Relaxed surfaces of Ba2AgSi3 (Fddd)

Miller indices refer to the conventional cell with roughly a = 8.6 Å, b = 14.9 Å, c = 19.6 Å. A slab's termination, or an adsorbate's site, needn't be the most stable one. Unless it was free, the lattice is the bulk crystal's, which may come from another functional.

A (011) slab (8 Ag, 16 Ba and 24 Si atoms), relaxed in r2SCAN:
48
Lattice="8.6152 0 0 0 12.438 0 0 0 25.7623" pbc="T T F"
Si 8.603 1.908 8.04
Si 6.474 8.127 8.04
Ag 4.298 2.178 8.319
Ag 2.163 8.397 8.319
Ba 8.558 5.403 8.354
Ba 4.405 5.5 8.37
Ba 6.519 11.622 8.354
Ba 2.056 11.719 8.37
Si 6.632 2.767 8.924
Si 8.444 8.986 8.924
Si 1.963 2.684 9.009
Si 4.498 8.903 9.009
Si 2.083 4.356 10.701
Si 4.378 10.575 10.701
Si 6.541 4.181 10.85
Si 8.535 10.4 10.85
Ba 4.307 1.472 11.455
Ba 8.6 1.531 11.461
Ba 2.154 7.691 11.455
Ba 6.477 7.75 11.461
Si 0.007 4.949 11.774
Si 6.455 11.168 11.774
Ag 4.312 4.996 11.859
Ag 2.15 11.215 11.859
Ag 6.457 0.21 13.904
Ag 0.004 6.429 13.904
Si 2.147 0.257 13.988
Si 4.314 6.476 13.988
Ba 2.169 3.675 14.301
Ba 6.462 3.733 14.308
Ba 4.292 9.894 14.301
Ba -0.001 9.952 14.308
Si 4.228 1.025 14.912
Si 2.234 7.244 14.912
Si 0.071 0.85 15.061
Si 6.391 7.069 15.061
Si 4.137 2.438 16.839
Si 0.191 2.522 16.753
Si 2.325 8.657 16.839
Si 6.271 8.741 16.753
Ag 6.471 3.028 17.443
Ba 0.098 5.925 17.393
Ba 4.25 6.022 17.408
Ag 8.606 9.247 17.443
Ba 6.363 12.144 17.393
Ba 2.211 12.241 17.408
Si 2.166 3.298 17.722
Si 4.295 9.517 17.722

A (113) slab (12 Ag, 24 Ba and 36 Si atoms), relaxed in r2SCAN:
72
Lattice="8.6212 0 0 -2.1643 14.9746 0 0 0 30.6596" pbc="T T F"
Ba 6.492 13.726 7.949
Si -0.005 1.957 8.304
Ag 4.301 1.279 8.399
Si 6.647 0.981 9.076
Ba 2.097 4.386 9.089
Ba 6.497 4.495 9.123
Si 1.97 1.042 9.171
Si 6.467 8.039 9.522
Ag 2.156 7.656 9.691
Si -0.179 6.973 10.174
Si 4.491 7.04 10.252
Ba -0.04 10.531 10.409
Ba 4.343 10.537 10.429
Si -0.071 14.065 10.522
Si 4.388 14.122 10.588
Si 6.459 13.076 11.189
Ag 2.152 13.084 11.298
Ba 4.317 1.664 11.644
Ba -0.007 1.611 11.709
Si 4.386 5.107 11.652
Si -0.08 5.192 11.765
Ag 2.15 4.218 12.619
Si 6.459 4.362 12.618
Ba 2.147 7.746 12.907
Ba 6.468 7.696 12.909
Si 2.153 11.121 13.04
Ag 6.465 11.233 13.047
Si 0.092 10.294 13.914
Si 4.211 10.338 13.965
Ba 0.002 13.829 14.075
Ba 4.294 13.82 14.051
Ag 6.466 2.366 14.29
Si 2.161 2.33 14.415
Si 4.216 1.352 15.114
Si 0.102 1.403 15.172
Ba 4.314 4.947 15.318
Ba -0.004 4.963 15.342
Si 4.209 8.508 15.488
Si 0.094 8.558 15.545
Si 2.149 7.58 16.244
Ag 6.465 7.544 16.369
Ba 2.144 11.055 16.585
Ba 6.473 11.065 16.609
Si -2.065 14.547 16.694
Si 2.055 14.591 16.746
Ag 4.303 13.651 17.613
Si -0.006 13.763 17.62
Ba 2.164 2.164 17.753
Ba 6.464 2.214 17.75
Si 6.472 5.548 18.042
Ag 2.161 5.692 18.041
Si 4.39 4.718 18.895
Si -0.075 4.804 19.008
Ba -0.007 8.246 19.016
Ba 4.318 8.3 18.951
Ag -0.005 11.801 19.362
Si 4.308 11.808 19.471
Si 2.217 10.82 20.138
Si 6.38 10.762 20.072
Ba 6.424 14.347 20.23
Ba 2.186 14.354 20.251
Si -0.18 2.871 20.408
Si 4.49 2.937 20.485
Ag 2.154 2.255 20.969
Si 6.464 1.871 21.138
Ba 6.435 5.415 21.537
Si 2.34 8.868 21.489
Ba 2.214 5.524 21.57
Si 6.284 8.929 21.584
Ag 0.01 8.632 22.26
Si 4.316 7.953 22.355
Ba 4.275 11.159 22.711

A (001) slab (8 Ag, 16 Ba and 24 Si atoms), relaxed in r2SCAN:
48
Lattice="8.6152 0 0 4.3076 7.4679 0 0 0 35.7172" pbc="T T F"
Ba 6.461 3.734 8.198
Ba 0 0 8.304
Ag 2.204 1.27 10.368
Si 6.44 1.354 10.404
Si 8.535 2.564 10.38
Si 4.387 4.904 10.38
Si 6.483 6.114 10.404
Ag 10.718 6.197 10.368
Si 4.397 2.541 10.505
Si 8.526 4.927 10.505
Ba 0 0 12.889
Ba 4.308 0 12.875
Ba 2.154 3.734 12.859
Ba 6.461 3.734 12.91
Si 2.059 1.191 15.315
Si 10.863 6.276 15.315
Si 6.556 1.188 15.437
Si 8.617 2.383 15.375
Ag 4.305 2.491 15.372
Ag 8.617 4.977 15.372
Si 4.306 5.085 15.375
Si 6.367 6.28 15.437
Ba 4.308 0 17.846
Ba 0 0 17.856
Ba 2.154 3.734 17.861
Ba 6.461 3.734 17.871
Ag 6.464 1.243 20.345
Si 2.152 1.351 20.343
Si 4.213 2.546 20.28
Si 8.71 4.922 20.28
Si 10.771 6.117 20.343
Ag 6.459 6.225 20.345
Si 8.71 2.543 20.403
Si 4.213 4.925 20.403
Ba 4.308 0 22.807
Ba 2.154 3.734 22.828
Ba 6.461 3.734 22.843
Ba 0 0 22.858
Si 6.372 1.193 25.213
Si 6.551 6.275 25.213
Si 2.234 1.17 25.337
Si 4.329 2.38 25.313
Ag 8.565 2.464 25.349
Ag 4.358 5.004 25.349
Si 8.594 5.088 25.313
Si 10.689 6.298 25.337
Ba 2.154 3.734 27.413
Ba 4.308 0 27.519
